Relaxed point defects in Ti3TaC4 (Pm-3m)

Each is one defect in a periodic cell, named by the atoms that it adds and removes. Nearby atoms may have rearranged, and its site needn't be the most stable one. Unless it was free, the lattice is the bulk crystal's, which may come from another functional.

Cu in place of one Ti atom (C36CuTa9Ti26, net moment 1.1 μB), relaxed in r2SCAN:
72
Lattice="0 -4.3658 -8.7317 -8.7317 0 4.3658 -4.3658 8.7317 0" pbc="T T T"
C -2.178 -0.01 -8.724
C -2.225 -2.185 -6.55
Ti -4.376 -2.19 -6.547
C -4.371 -0.003 -6.547
Ti -2.162 -0.02 -6.549
C -6.552 2.176 -6.545
Ti -4.362 2.161 -6.541
C -4.368 4.312 -6.547
Ti -6.529 4.378 -6.547
C -8.733 -2.183 -4.42
C -4.366 -2.183 -4.366
Ti -2.159 -2.183 -4.383
Ta -8.733 -0.012 -4.357
C -6.555 -0.008 -4.359
Ta -4.366 -0.01 -4.362
C -2.177 -0.009 -4.374
Ti -10.913 2.183 -4.357
C -8.732 2.186 -4.366
Ti -6.549 2.183 -4.366
C -4.366 2.18 -4.366
Ti -2.185 2.182 -4.375
C -10.92 4.375 -4.358
Ta -8.732 4.376 -4.369
C -6.543 4.374 -4.373
Ta -4.365 4.378 -4.375
Ta -8.732 -4.35 -4.347
Ti -6.572 -2.183 -4.349
C -4.365 6.549 -4.312
Cu -8.732 -2.183 -2.183
C -6.507 -2.181 -2.181
Ti -4.355 -2.176 -2.185
Ti -6.568 -0.012 -2.185
C -4.359 0.001 -2.183
Ti -2.175 0.002 -2.183
C -8.729 0.054 -2.185
C -10.915 2.183 -2.183
Ti -8.736 2.205 -2.191
C -6.546 2.19 -2.186
Ti -4.364 2.181 -2.185
C -2.183 2.182 -2.193
Ti -10.936 4.386 -2.182
C -8.727 4.369 -2.185
Ti -6.542 4.371 -2.183
C -4.363 4.364 -2.18
C -6.549 6.551 -2.175
Ti -4.358 6.552 -2.159
Ta -8.731 -0.016 -0.019
C -6.554 -0.007 -0.009
Ta -4.366 0 0
C -2.178 0.007 0.009
C -8.734 2.185 -0.003
Ti -6.553 2.183 -0.009
C -4.369 2.181 -0.003
Ti -2.166 2.181 0.016
C -10.92 4.376 -0.008
Ta -8.734 4.377 -0.005
C -6.549 4.366 0
Ta -4.363 4.354 0.005
Ti -6.545 6.549 0.009
C -4.364 6.546 0.003
Ti -10.931 6.551 -0.016
C -8.728 6.551 0.003
C -8.732 0 2.183
Ti -6.556 -0.002 2.183
C -4.373 -0.001 2.183
Ti -8.739 2.18 2.159
C -6.549 2.181 2.175
Ti -10.915 4.366 2.183
C -8.735 4.367 2.18
Ti -6.556 4.361 2.183
C -10.915 6.55 2.193
Ti -8.733 6.551 2.185

Cu in place of one Ta atom (C36CuTa8Ti27, net moment 1.4 μB), relaxed in r2SCAN:
72
Lattice="0 -4.3658 -8.7317 -8.7317 0 4.3658 -4.3658 8.7317 0" pbc="T T T"
C -2.167 -2.193 -6.56
Ti -2.183 0.001 -6.564
C -6.532 2.196 -6.557
Ti -4.36 2.21 -6.57
Ti -6.512 4.368 -6.577
C -4.362 -4.364 -6.548
Ti -4.362 -2.197 -6.544
Ti -6.546 0.002 -6.547
C -4.361 -0.004 -6.548
C -4.36 4.367 -6.525
C -8.728 -2.158 -4.367
Ti -6.57 -2.203 -4.367
C -4.357 -2.182 -4.366
Ti -2.163 -2.178 -4.365
C -10.911 0.002 -4.364
Ta -8.73 0.022 -4.375
C -6.545 0.005 -4.367
Ta -4.358 -0.003 -4.369
C -2.178 0.001 -4.37
Ti -10.94 2.218 -4.364
C -8.724 2.185 -4.366
Ti -6.529 2.193 -4.367
C -4.36 2.185 -4.361
C -10.887 4.371 -4.364
Ta -8.708 4.378 -4.367
C -6.545 4.37 -4.361
Ta -4.352 4.37 -4.345
Ti -8.728 -2.21 -2.215
C -6.556 -2.191 -2.194
Ti -4.363 -2.181 -2.182
C -8.73 0.006 -2.182
Ti -6.554 0 -2.197
C -4.366 0 -2.182
Ti -2.158 -0.001 -2.157
C -10.921 2.198 -2.192
Ti -8.731 2.201 -2.19
C -6.545 2.185 -2.182
Ti -4.36 2.169 -2.173
C -2.169 2.172 -2.171
Ti -10.934 4.37 -2.207
C -8.724 4.37 -2.182
Ti -6.537 4.37 -2.166
C -4.36 4.364 -2.181
C -6.534 6.561 -2.169
Ti -4.363 6.58 -2.148
C -8.728 -2.181 0.001
Ta -8.738 0 -0.019
C -6.545 0 -0.002
Ta -4.383 -0.008 0.003
C -2.203 0 0.001
Cu 0 0.001 0.001
Ti -10.911 2.185 0.001
C -8.73 2.185 -0.002
Ti -6.561 2.176 0.003
C -4.366 2.185 0.003
Ti -2.151 2.151 0.001
Ta -4.36 4.348 0.012
C -10.912 4.369 0.007
Ta -8.733 4.372 0.006
C -6.545 4.365 0.004
Ti -10.927 6.547 0.002
C -4.363 6.529 0.003
C -8.734 6.552 0.002
Ti -6.521 6.573 0.004
C -8.731 0.002 2.162
Ti -6.579 0.002 2.213
Ti -8.731 2.16 2.206
C -6.558 2.174 2.194
Ti -10.908 4.368 2.2
C -8.729 4.374 2.185
C -10.923 6.563 2.196
Ti -8.73 6.567 2.181

Cu in place of one C atom (C35CuTa9Ti27), relaxed in r2SCAN:
72
Lattice="0 -4.3658 -8.7317 -8.7317 0 4.3658 -4.3658 8.7317 0" pbc="T T T"
Ti -4.35 -2.18 -6.566
Ti -6.565 4.346 -6.552
C -2.201 -2.184 -6.549
C -4.362 0.002 -6.549
Ti -2.198 0.014 -6.548
C -6.546 2.185 -6.547
Ti -4.383 2.168 -6.547
C -8.723 4.367 -6.548
C -4.366 4.365 -6.548
Ti -6.543 -2.177 -4.569
Ta -8.722 -4.353 -4.357
C -8.731 -2.181 -4.368
C -4.364 -2.181 -4.366
Ti -2.179 -2.181 -4.365
C -10.913 0.002 -4.365
Ta -8.717 -0.006 -4.358
C -6.545 0.005 -4.367
Ta -4.37 -0.004 -4.354
C -2.18 0.007 -4.364
Ti -10.912 2.166 -4.377
C -8.728 2.185 -4.37
Ti -6.542 2.204 -4.386
C -4.362 2.185 -4.365
C -10.912 4.367 -4.363
Ta -8.735 4.375 -4.358
C -6.545 4.363 -4.365
Ta -4.354 4.374 -4.375
Ti -2.184 2.165 -4.343
Ti -8.932 -2.178 -2.186
Cu -6.545 -2.181 -2.182
C -8.729 0 -2.182
C -4.359 0.004 -2.182
Ti -2.16 0.023 -2.178
Ti -6.542 0.207 -2.179
C -10.912 2.163 -2.179
Ti -8.728 2.185 -2.182
C -6.544 2.207 -2.184
Ti -4.342 2.202 -2.182
C -2.179 2.184 -2.182
Ti -10.915 4.163 -2.184
C -8.727 4.37 -2.181
Ti -6.527 4.355 -2.181
C -4.363 4.367 -2.179
Ti -8.523 6.548 -2.178
Ti -4.374 6.55 -2.163
C -6.523 6.553 -2.181
Ta -8.721 -0.005 -0.005
C -6.545 0.003 0
Ta -4.369 -0.009 -0.007
C -2.18 0.002 0.001
C -8.729 2.186 0.006
Ti -6.544 2.204 0.014
C -4.362 2.187 0.002
Ti -2.196 2.185 -0.019
C -10.911 4.365 0.004
Ta -8.739 4.376 -0.005
C -6.543 4.367 0.002
Ta -4.362 4.368 0.002
C -4.363 6.549 0.001
C -13.092 6.55 0.002
C -8.726 6.55 0.004
Ti -6.528 6.551 0.021
Ti -10.914 6.547 0.206
C -8.733 0.003 2.185
Ti -6.545 0.002 2.184
Ti -8.75 2.189 2.165
C -6.548 2.186 2.162
Ti -10.911 4.347 2.201
C -8.728 4.368 2.184
Ti -6.546 4.388 2.167
C -10.909 6.55 2.206
Ti -8.707 6.547 2.204
